Relaxed structures from a DFT study of interstitial Cu at the Ga core of the 30° Shockley partial in GaAs (F-43m)

They can include metastable forms and reference structures, such as a clean host or a free molecule. Learned potentials proposed many of the starting structures, and made any amorphous part.

The defect in the dipole's cell (As288CuGa288, charge +1), relaxed in r2SCAN:
577
Lattice="21.4436 -19.6645 0.9696 20.3312 19.6645 -0.8532 0 0 16.0337" pbc="T T T"
As 12.497 9.406 -0.356
Ga 28.725 10.224 -0.279
As 17.197 6.134 -0.18
Ga 26.459 6.94 -0.196
As 19.49 9.396 -0.162
As 26.428 9.39 -0.204
Ga 14.831 10.214 -0.232
Ga 21.805 10.21 -0.155
As 14.856 12.676 -0.209
As 21.917 2.853 -0.062
Ga 17.262 3.683 -0.113
Ga 24.22 3.671 -0.084
As 24.155 6.123 -0.143
Ga 19.516 6.944 -0.146
As 21.806 12.664 -0.123
Ga 17.188 13.489 -0.133
Ga 24.116 13.48 -0.149
As 24.139 15.934 -0.077
As 17.25 15.947 -0.049
Ga 19.583 16.78 -0.022
As 12.97 -0.455 0.145
As 19.73 -0.413 0.074
Ga 15.215 0.415 0.058
Ga 22.033 0.401 0.058
Ga 12.989 -2.916 0.29
Ga 26.853 -2.859 0.251
As 29.297 -6.937 0.407
As 31.652 -3.584 0.42
Ga 10.731 -6.302 0.472
Ga 31.625 -6.072 0.503
As 10.759 -3.894 0.478
As 8.394 -7.007 0.6
Ga 6.101 -2.897 0.72
Ga 34.029 -2.843 0.833
As 6.142 -0.424 0.859
Ga 3.905 0.446 0.964
Ga 32.172 0.694 1.028
As 41.218 -0.42 1.099
Ga 38.928 0.416 1.156
As 4.224 2.887 1.202
As 34.317 -0.417 1.253
Ga 6.585 3.688 1.268
As 6.64 6.145 1.372
Ga 34.519 3.793 1.495
As 34.544 6.223 1.53
Ga 8.985 6.927 1.561
Ga 11.33 10.247 1.622
As 11.43 2.81 1.686
As 13.692 6.13 1.725
Ga 29.908 7.008 1.691
As 29.894 9.444 1.709
As 9.584 -0.62 1.764
As 32.248 3.028 1.759
Ga 13.745 3.675 1.802
Ga 27.681 3.681 1.839
As 27.625 6.137 1.8
Ga 16.019 6.945 1.809
As 16.003 9.402 1.785
As 22.962 9.392 1.845
Ga 18.328 10.213 1.839
Ga 25.271 10.205 1.808
As 25.264 12.655 1.836
As 18.434 2.858 1.915
As 25.387 2.855 1.924
Ga 20.745 3.674 1.927
As 20.68 6.125 1.866
Ga 22.991 6.94 1.857
As 18.343 12.67 1.871
Ga 20.662 13.488 1.891
Ga 25.516 0.403 2.036
As 20.713 15.944 1.971
Ga 23.03 16.776 1.956
As 16.279 -0.414 2.118
As 23.219 -0.419 2.069
As 30.202 -0.375 2.064
Ga 11.767 0.397 2.078
Ga 18.576 0.41 2.075
As 18.739 -16.785 2.203
Ga 21.052 -15.953 2.172
As 21.046 -3.682 2.198
Ga 16.411 -2.865 2.221
Ga 23.358 -2.869 2.202
As 21.112 -13.498 2.251
Ga 23.432 -12.68 2.262
Ga 16.516 -12.648 2.307
As 16.512 -10.204 2.335
As 23.454 -10.224 2.292
Ga 18.82 -9.395 2.292
Ga 25.779 -9.412 2.337
As 25.773 -6.953 2.312
As 18.794 -6.945 2.277
Ga 21.106 -6.133 2.262
As 14.118 -3.701 2.31
As 28.064 -3.671 2.291
Ga 30.383 -2.804 2.346
Ga 14.158 -6.153 2.354
Ga 28.099 -6.131 2.383
Ga 9.558 -3.007 2.409
As 30.451 -10.261 2.489
Ga 11.879 -9.433 2.469
As 11.864 -6.992 2.498
As 32.794 -6.94 2.541
Ga 7.234 -6.196 2.616
As 7.252 -3.753 2.669
Ga 7.496 0.416 2.746
Ga 35.136 -6.16 2.757
As 35.192 -3.698 2.837
Ga 37.545 -2.884 2.934
As 2.838 -0.423 2.972
Ga 0.556 0.424 3.029
As 37.77 -0.426 3.153
Ga 35.501 0.445 3.219
As 7.8 2.829 3.261
As 35.639 2.902 3.455
Ga 10.173 3.586 3.612
As 10.166 6.071 3.598
Ga 33.381 6.997 3.557
Ga 31.061 3.832 3.707
As 31.056 6.254 3.7
Ga 12.495 6.927 3.704
As 12.497 9.402 3.653
Ga 28.732 10.239 3.724
As 14.929 2.855 3.849
As 17.192 6.126 3.829
Ga 26.459 6.953 3.804
As 19.492 9.395 3.845
As 26.432 9.403 3.802
Ga 14.83 10.214 3.778
As 14.852 12.678 3.802
As 21.916 2.856 3.941
As 28.822 2.891 3.867
Ga 17.255 3.673 3.899
Ga 24.215 3.678 3.914
As 24.156 6.13 3.861
Ga 19.513 6.94 3.862
Ga 21.808 10.212 3.853
As 21.819 12.668 3.883
Ga 17.184 13.486 3.877
Ga 24.132 13.489 3.858
As 24.184 15.948 3.928
Ga 28.952 0.436 3.979
As 17.241 15.944 3.962
Ga 19.571 16.775 3.989
As 19.761 -0.417 4.071
As 26.669 -0.412 4.074
Ga 15.057 0.411 4.091
Ga 22.051 0.405 4.052
As 22.192 -16.78 4.169
Ga 17.612 -15.945 4.23
Ga 24.52 -15.95 4.183
As 17.578 -3.688 4.222
As 24.54 -3.685 4.229
Ga 19.879 -2.867 4.191
As 12.734 -0.434 4.201
As 17.649 -13.49 4.297
As 24.588 -13.496 4.27
Ga 19.961 -12.673 4.264
Ga 26.92 -12.686 4.335
As 19.973 -10.218 4.294
Ga 22.289 -9.404 4.293
As 15.329 -6.96 4.343
As 22.272 -6.95 4.275
Ga 17.633 -6.139 4.283
Ga 24.593 -6.14 4.301
Ga 12.942 -2.882 4.302
Ga 26.86 -2.862 4.258
As 13.051 -10.234 4.44
As 26.951 -10.225 4.355
Ga 15.353 -9.406 4.352
As 29.294 -6.94 4.416
As 31.643 -3.611 4.416
Ga 29.285 -9.414 4.465
Ga 10.672 -6.136 4.489
Ga 31.626 -6.095 4.512
As 10.639 -3.658 4.502
As 8.383 -6.982 4.607
Ga 6.172 -2.9 4.722
Ga 34.004 -2.882 4.834
As 6.42 -0.436 4.817
Ga 4.095 0.418 4.936
As 41.165 -0.426 5.122
As 34.283 -0.42 5.187
Ga 38.887 0.423 5.183
As 4.254 2.875 5.201
Ga 6.602 3.677 5.262
As 6.65 6.138 5.368
Ga 34.552 3.778 5.49
As 34.535 6.21 5.546
Ga 32.203 0.669 5.584
Ga 8.99 6.927 5.562
Ga 11.332 10.244 5.631
As 11.389 2.786 5.717
As 32.234 3.044 5.693
As 13.68 6.112 5.738
Ga 29.891 7.029 5.71
As 29.887 9.46 5.718
Ga 13.727 3.649 5.82
As 27.61 6.155 5.81
Ga 16.012 6.934 5.817
As 16.001 9.393 5.791
Ga 18.327 10.207 5.846
Ga 25.268 10.201 5.817
As 18.439 2.859 5.921
As 25.362 2.861 5.93
Ga 20.748 3.674 5.933
Ga 27.644 3.706 5.853
As 20.681 6.125 5.873
Ga 22.991 6.939 5.865
As 22.961 9.39 5.854
As 25.259 12.649 5.851
As 18.346 12.664 5.875
Ga 20.667 13.486 5.895
Ga 23.038 16.781 5.949
As 30.129 -0.414 6.034
Ga 18.589 0.41 6.047
Ga 25.475 0.409 6.045
As 20.722 15.942 5.97
As 16.3 -0.42 6.065
As 23.19 -0.422 6.078
As 18.734 -16.781 6.218
Ga 21.05 -15.948 6.185
As 21.041 -3.685 6.21
Ga 16.412 -2.87 6.214
Ga 23.351 -2.871 6.21
As 21.109 -13.494 6.261
Ga 16.514 -12.657 6.318
Ga 23.429 -12.673 6.273
As 16.507 -10.21 6.349
As 23.453 -10.219 6.301
Ga 18.817 -9.4 6.304
Ga 25.78 -9.409 6.348
As 25.774 -6.95 6.322
As 18.79 -6.949 6.291
Ga 14.163 -6.157 6.348
Ga 21.102 -6.137 6.273
As 14.12 -3.706 6.288
As 28.066 -3.67 6.305
Ga 11.629 0.386 6.275
Ga 11.877 -9.435 6.443
As 11.866 -6.996 6.439
Ga 28.102 -6.135 6.395
Ga 30.406 -2.864 6.365
As 30.453 -10.262 6.495
As 32.793 -6.944 6.554
Ga 7.228 -6.208 6.638
Ga 9.526 -3.006 6.627
As 7.227 -3.769 6.717
Ga 35.132 -6.153 6.767
As 35.176 -3.686 6.855
Ga 37.532 -2.882 6.94
As 2.878 -0.416 6.912
Ga 7.355 0.436 6.947
Ga 0.591 0.424 6.984
As 37.697 -0.418 7.16
As 9.52 -0.613 7.257
Ga 35.411 0.457 7.273
As 7.763 2.855 7.289
As 35.616 2.906 7.48
Ga 10.152 3.603 7.634
As 10.158 6.082 7.61
Ga 33.373 7.01 7.573
Ga 31.038 3.8 7.712
As 31.056 6.232 7.687
Ga 12.492 6.929 7.713
As 12.498 9.402 7.661
Ga 28.72 10.232 7.738
As 17.198 6.133 7.837
Ga 26.45 6.948 7.824
As 26.424 9.396 7.815
Ga 14.832 10.213 7.782
As 14.858 12.677 7.803
As 14.951 2.853 7.857
As 28.792 2.896 7.858
Ga 17.264 3.682 7.905
Ga 24.208 3.676 7.933
As 24.148 6.126 7.874
Ga 19.517 6.942 7.871
As 19.491 9.395 7.855
Ga 21.807 10.208 7.863
As 21.808 12.662 7.894
Ga 17.191 13.487 7.878
Ga 24.117 13.478 7.868
As 24.141 15.932 7.94
Ga 28.904 0.452 7.976
As 21.908 2.853 7.954
As 17.253 15.944 7.957
Ga 19.586 16.78 7.988
As 19.72 -0.415 8.086
As 26.639 -0.419 8.055
Ga 15.216 0.415 8.076
Ga 22.019 0.402 8.066
As 22.203 -16.782 8.169
Ga 24.531 -15.953 8.182
Ga 17.601 -15.949 8.24
As 17.562 -3.683 8.232
As 24.534 -3.689 8.235
Ga 19.866 -2.865 8.2
As 12.972 -0.455 8.163
As 17.644 -13.494 8.309
As 24.592 -13.498 8.269
Ga 19.957 -12.677 8.274
Ga 26.926 -12.696 8.337
As 19.971 -10.222 8.303
Ga 22.288 -9.408 8.303
As 22.271 -6.954 8.284
Ga 17.621 -6.136 8.293
Ga 24.59 -6.143 8.31
Ga 12.989 -2.915 8.308
Ga 26.85 -2.867 8.269
As 13.029 -10.209 8.449
As 26.953 -10.232 8.362
Ga 15.341 -9.404 8.362
As 15.314 -6.954 8.354
As 29.294 -6.944 8.428
As 31.649 -3.611 8.443
Ga 29.286 -9.42 8.474
Ga 10.731 -6.302 8.49
Ga 31.626 -6.097 8.525
As 10.759 -3.893 8.496
As 8.392 -7.001 8.617
Ga 6.103 -2.897 8.738
Ga 34.008 -2.827 8.859
As 6.146 -0.424 8.875
Ga 3.91 0.446 8.979
As 41.217 -0.42 9.098
As 34.194 -0.375 9.241
Ga 38.927 0.419 9.15
As 4.226 2.887 9.22
Ga 6.587 3.687 9.286
As 6.64 6.144 9.389
Ga 34.501 3.765 9.518
As 34.531 6.201 9.552
Ga 8.985 6.926 9.578
Ga 11.332 10.241 9.64
As 11.431 2.81 9.703
As 32.187 3.039 9.677
As 13.692 6.13 9.743
Ga 29.898 7.015 9.712
As 29.889 9.45 9.722
As 9.585 -0.62 9.784
Ga 13.746 3.674 9.82
As 27.616 6.145 9.82
Ga 16.02 6.945 9.825
As 16.003 9.402 9.8
Ga 25.27 10.205 9.83
As 18.436 2.858 9.935
As 25.371 2.858 9.942
Ga 20.747 3.673 9.949
Ga 27.66 3.693 9.889
As 20.681 6.125 9.886
Ga 22.991 6.939 9.88
As 22.962 9.391 9.865
Ga 18.328 10.213 9.855
As 18.343 12.669 9.885
As 25.264 12.655 9.856
Ga 20.662 13.488 9.907
As 30.026 -0.421 9.961
Ga 25.477 0.406 10.049
As 20.713 15.944 9.985
Ga 23.029 16.776 9.971
As 16.28 -0.414 10.136
As 23.191 -0.423 10.077
Ga 11.768 0.397 10.096
Ga 18.578 0.41 10.094
As 18.739 -16.785 10.218
Ga 21.053 -15.954 10.187
As 21.039 -3.686 10.214
Ga 16.411 -2.866 10.238
Ga 23.349 -2.873 10.219
Ga 32.164 0.67 10.179
As 21.11 -13.5 10.267
Ga 16.506 -12.66 10.328
Ga 23.432 -12.683 10.279
As 23.452 -10.227 10.309
Ga 18.815 -9.402 10.309
As 18.789 -6.951 10.294
As 25.767 -6.959 10.33
Ga 21.101 -6.138 10.279
As 14.119 -3.701 10.327
As 28.046 -3.684 10.314
As 16.505 -10.213 10.353
Ga 25.777 -9.417 10.354
Ga 14.158 -6.154 10.372
Ga 28.093 -6.144 10.404
Ga 9.558 -3.007 10.427
Ga 30.365 -2.841 10.358
As 30.452 -10.263 10.507
Ga 11.877 -9.434 10.489
As 11.863 -6.993 10.516
As 32.798 -6.948 10.56
Ga 7.233 -6.195 10.635
As 7.252 -3.752 10.688
Ga 35.139 -6.158 10.766
As 35.196 -3.698 10.844
Ga 7.496 0.416 10.765
Ga 37.553 -2.892 10.941
As 2.837 -0.423 10.983
Ga 0.556 0.424 11.035
As 37.801 -0.437 11.138
Ga 35.526 0.372 11.231
As 7.8 2.828 11.279
As 35.625 2.859 11.467
Ga 10.174 3.586 11.629
As 10.166 6.071 11.616
Ga 33.381 6.992 11.582
Ga 31.063 3.838 11.708
As 31.052 6.257 11.706
Ga 12.495 6.928 11.722
As 12.497 9.402 11.672
Ga 28.732 10.237 11.744
As 17.192 6.127 11.847
Ga 26.462 6.948 11.836
As 26.433 9.4 11.824
Ga 14.83 10.215 11.792
As 14.852 12.678 11.814
As 14.93 2.855 11.867
As 28.83 2.862 11.875
Ga 17.255 3.673 11.918
Ga 24.223 3.674 11.948
As 24.159 6.127 11.883
Ga 19.513 6.941 11.881
As 19.491 9.396 11.863
Ga 21.808 10.213 11.872
As 21.817 12.67 11.901
Ga 17.184 13.485 11.892
Ga 24.13 13.49 11.876
As 24.181 15.949 11.946
Ga 28.877 0.392 11.964
As 21.921 2.855 11.964
As 17.242 15.941 11.976
Ga 19.57 16.775 12.002
As 19.764 -0.417 12.092
As 26.605 -0.428 12.078
Ga 15.06 0.411 12.109
Ga 22.054 0.404 12.079
As 22.19 -16.781 12.185
Ga 17.588 -15.955 12.238
Ga 24.519 -15.95 12.2
As 17.578 -3.689 12.239
As 24.526 -3.695 12.246
Ga 19.879 -2.868 12.21
As 12.736 -0.433 12.218
As 17.644 -13.499 12.314
As 24.588 -13.496 12.286
Ga 19.956 -12.679 12.28
As 19.968 -10.224 12.31
Ga 22.285 -9.41 12.309
As 22.265 -6.956 12.292
Ga 17.633 -6.14 12.3
Ga 24.585 -6.148 12.319
Ga 12.943 -2.882 12.319
Ga 26.841 -2.872 12.282
Ga 26.92 -12.686 12.351
As 26.952 -10.225 12.372
Ga 15.351 -9.408 12.37
As 15.329 -6.961 12.36
As 29.298 -6.939 12.434
As 31.661 -3.597 12.428
As 13.051 -10.239 12.458
Ga 29.286 -9.413 12.482
Ga 10.672 -6.136 12.507
Ga 31.63 -6.082 12.522
As 10.639 -3.658 12.519
As 8.383 -6.983 12.625
Ga 32.304 0.63 12.611
Ga 6.17 -2.899 12.741
As 6.414 -0.436 12.835
Ga 34.046 -2.855 12.852
Ga 4.087 0.419 12.953
As 41.173 -0.424 13.128
As 34.392 -0.439 13.249
Ga 38.897 0.422 13.187
As 4.252 2.875 13.218
Ga 6.6 3.677 13.279
As 6.649 6.139 13.385
Ga 34.557 3.76 13.511
As 34.542 6.2 13.563
Ga 8.989 6.928 13.579
Ga 11.33 10.252 13.647
As 11.388 2.786 13.734
As 32.252 3.038 13.666
Ga 29.899 7.018 13.732
As 29.89 9.451 13.733
Ga 13.726 3.65 13.837
As 13.68 6.113 13.756
As 27.623 6.131 13.83
Ga 16.011 6.936 13.834
As 15.999 9.396 13.808
Ga 25.269 10.2 13.837
As 30.125 -0.437 13.932
As 18.441 2.859 13.94
Ga 27.69 3.673 13.891
As 20.683 6.125 13.892
Ga 22.993 6.938 13.885
As 22.961 9.389 13.872
Ga 18.325 10.21 13.864
As 25.258 12.65 13.869
As 18.343 12.667 13.894
Ga 20.663 13.489 13.913
As 25.389 2.855 13.956
Ga 20.75 3.673 13.954
As 20.717 15.946 13.988
Ga 23.034 16.783 13.967
As 16.304 -0.419 14.084
As 23.201 -0.421 14.106
Ga 18.594 0.41 14.068
Ga 25.492 0.403 14.089
As 18.722 -16.781 14.229
Ga 21.038 -15.95 14.199
As 21.041 -3.685 14.229
Ga 16.413 -2.87 14.231
Ga 23.351 -2.872 14.233
As 21.106 -13.497 14.276
Ga 16.512 -12.656 14.335
Ga 23.426 -12.676 14.289
As 23.451 -10.221 14.317
Ga 18.818 -9.399 14.321
As 25.771 -6.955 14.338
As 18.79 -6.948 14.308
Ga 21.102 -6.137 14.291
As 14.121 -3.706 14.305
As 28.062 -3.675 14.318
Ga 11.628 0.385 14.291
As 16.509 -10.209 14.366
Ga 25.777 -9.412 14.364
Ga 14.163 -6.157 14.365
Ga 28.096 -6.134 14.409
Ga 30.397 -2.847 14.364
As 30.453 -10.26 14.512
Ga 11.878 -9.436 14.46
As 11.867 -6.997 14.455
As 32.792 -6.935 14.569
Ga 9.525 -3.006 14.644
Ga 7.228 -6.21 14.656
As 7.226 -3.77 14.734
Ga 35.136 -6.16 14.783
Cu 31.692 1.036 14.844
As 35.192 -3.702 14.869
As 2.869 -0.414 14.931
Ga 37.543 -2.882 14.959
Ga 0.579 0.425 15.005
Ga 7.352 0.437 14.963
As 37.758 -0.424 15.177
As 9.518 -0.613 15.272
Ga 35.476 0.417 15.31
As 7.761 2.855 15.306
As 35.616 2.883 15.502
As 10.157 6.083 15.626
Ga 33.374 7.014 15.583
Ga 10.151 3.604 15.651
As 31.066 6.224 15.705
Ga 12.491 6.932 15.729
Ga 31.12 3.779 15.784
As 28.859 2.849 15.887
As 14.95 2.853 15.873
Ga 29.022 0.374 16.026
As 26.69 -0.413 16.088
As 22.196 -16.781 16.184
Ga 24.526 -15.953 16.198
As 17.564 -3.68 16.25
Ga 19.869 -2.863 16.219
Ga 17.588 -15.954 16.26
As 17.646 -13.497 16.324
As 24.591 -13.498 16.286
Ga 19.957 -12.678 16.291
As 19.973 -10.223 16.319
Ga 22.288 -9.407 16.319
As 22.272 -6.954 16.301
Ga 17.624 -6.133 16.31
Ga 24.591 -6.142 16.326
As 24.539 -3.689 16.253
Ga 26.926 -12.695 16.354
As 26.954 -10.23 16.379
Ga 15.344 -9.399 16.378
As 15.317 -6.95 16.371
As 13.035 -10.205 16.464
Ga 29.287 -9.413 16.49
